Relaxed surfaces of TiCuMg (P4/nmm)

Miller indices refer to the conventional cell with roughly a = 3.0 Å, c = 10.8 Å. A slab's termination, or an adsorbate's site, needn't be the most stable one. Unless it was free, the lattice is the bulk crystal's, which may come from another functional.

A (001) slab with Cl added as an adsorbate (ClCu8Mg8Ti8), relaxed in r2SCAN with the first 12 atoms held:
25
Lattice="6.118 0 0 0 6.118 0 0 0 22.8186" pbc="T T F"
Mg 0.765 0.765 6.068
Mg 3.824 0.765 6.068
Mg 0.765 3.824 6.068
Mg 3.824 3.824 6.068
Cu 2.294 2.294 7.706
Cu 5.353 2.294 7.706
Cu 2.294 5.353 7.706
Cu 5.353 5.353 7.706
Ti 0.765 0.765 9.275
Ti 3.824 0.765 9.275
Ti 0.765 3.824 9.275
Ti 3.824 3.824 9.275
Ti 2.299 2.298 11.052
Ti 5.349 2.298 11.051
Ti 2.298 5.349 11.052
Ti 5.35 5.349 11.052
Cu 0.766 0.765 12.432
Cu 3.824 0.763 12.622
Cu 0.767 3.823 12.622
Cu 3.823 3.825 12.637
Mg 2.295 2.294 14.206
Mg 5.353 2.295 14.203
Mg 2.295 5.353 14.207
Mg 5.355 5.353 14.206
Cl 0.772 0.759 15.836

A (001) slab with Cl added as an adsorbate (ClCu8Mg8Ti8), relaxed in r2SCAN with the first 12 atoms held:
25
Lattice="6.118 0 0 0 6.118 0 0 0 22.8186" pbc="T T F"
Mg 0.765 0.765 6.068
Mg 3.824 0.765 6.068
Mg 0.765 3.824 6.068
Mg 3.824 3.824 6.068
Cu 2.294 2.294 7.706
Cu 5.353 2.294 7.706
Cu 2.294 5.353 7.706
Cu 5.353 5.353 7.706
Ti 0.765 0.765 9.275
Ti 3.824 0.765 9.275
Ti 0.765 3.824 9.275
Ti 3.824 3.824 9.275
Ti 5.353 2.304 11.038
Ti 5.353 5.344 11.038
Ti 2.294 2.288 11.059
Ti 2.294 5.359 11.059
Cu 0.772 0.765 12.528
Cu 3.816 0.765 12.528
Cu 0.824 3.824 12.614
Cu 3.764 3.824 12.614
Mg 5.353 2.338 14.114
Mg 5.353 5.31 14.114
Mg 2.294 2.281 14.269
Mg 2.294 5.366 14.269
Cl 2.294 0.765 16.163

A (001) slab with OH added as an adsorbate (Cu8HMg8OTi8), relaxed in r2SCAN with the first 12 atoms held:
26
Lattice="6.118 0 0 0 6.118 0 0 0 22.8186" pbc="T T F"
Mg 0.765 0.765 6.068
Mg 3.824 0.765 6.068
Mg 0.765 3.824 6.068
Mg 3.824 3.824 6.068
Cu 2.294 2.294 7.706
Cu 5.353 2.294 7.706
Cu 2.294 5.353 7.706
Cu 5.353 5.353 7.706
Ti 0.765 0.765 9.275
Ti 3.824 0.765 9.275
Ti 0.765 3.824 9.275
Ti 3.824 3.824 9.275
Ti 2.304 2.304 11.038
Ti 5.33 2.297 11.062
Ti 2.297 5.33 11.062
Ti 5.364 5.364 11.077
Cu 0.813 0.813 12.394
Cu 3.784 0.743 12.644
Cu 0.743 3.785 12.644
Cu 3.854 3.854 12.568
Mg 2.479 2.479 14.241
Mg 5.53 2.046 14.312
Mg 5.196 5.196 14.335
Mg 2.045 5.531 14.313
O 0.341 0.342 15.329
H 0.351 0.352 16.293

A (001) slab with OH added as an adsorbate (Cu8HMg8OTi8), relaxed in r2SCAN with the first 12 atoms held:
26
Lattice="6.118 0 0 0 6.118 0 0 0 22.8186" pbc="T T F"
Mg 0.765 0.765 6.068
Mg 3.824 0.765 6.068
Mg 0.765 3.824 6.068
Mg 3.824 3.824 6.068
Cu 2.294 2.294 7.706
Cu 5.353 2.294 7.706
Cu 2.294 5.353 7.706
Cu 5.353 5.353 7.706
Ti 0.765 0.765 9.275
Ti 3.824 0.765 9.275
Ti 0.765 3.824 9.275
Ti 3.824 3.824 9.275
Ti 2.307 2.307 11.06
Ti 5.341 2.307 11.06
Ti 2.307 5.341 11.06
Ti 5.341 5.341 11.06
Cu 0.765 0.765 12.373
Cu 3.824 0.765 12.65
Cu 0.765 3.824 12.65
Cu 3.824 3.824 12.67
Mg 2.249 2.249 14.271
Mg 5.399 2.249 14.271
Mg 2.249 5.399 14.271
Mg 5.399 5.399 14.271
O 0.765 0.765 15.218
H 0.765 0.765 16.185

A (001) slab with OH added as an adsorbate (Cu8HMg8OTi8), relaxed in r2SCAN with the first 12 atoms held:
26
Lattice="6.118 0 0 0 6.118 0 0 0 22.8186" pbc="T T F"
Mg 0.765 0.765 6.068
Mg 3.824 0.765 6.068
Mg 0.765 3.824 6.068
Mg 3.824 3.824 6.068
Cu 2.294 2.294 7.706
Cu 5.353 2.294 7.706
Cu 2.294 5.353 7.706
Cu 5.353 5.353 7.706
Ti 0.765 0.765 9.275
Ti 3.824 0.765 9.275
Ti 0.765 3.824 9.275
Ti 3.824 3.824 9.275
Ti 2.274 5.353 11.041
Ti 5.373 5.353 11.041
Ti 2.3 2.294 11.071
Ti 5.348 2.294 11.072
Cu 3.824 0.747 12.514
Cu 3.824 3.841 12.514
Cu 0.766 0.838 12.631
Cu 0.766 3.75 12.631
Mg 2.249 5.353 14.143
Mg 5.401 5.353 14.141
Mg 2.335 2.294 14.327
Mg 5.319 2.294 14.332
O 3.825 2.294 15.604
H 3.821 2.294 16.561
